Relaxed crystal structures

PaFeCo4 (P-6m2), relaxed in OFR2:
{"group": "P-6m2", "cell": {"a": 4.784, "c": 3.984}, "sites": [["Pa", "1a", 0, 0, 0], ["Fe", "1c", "1/3", "2/3", 0], ["Co", "1e", "2/3", "1/3", 0], ["Co", "3k", 0.5006, 0.4994, 0.5]]}
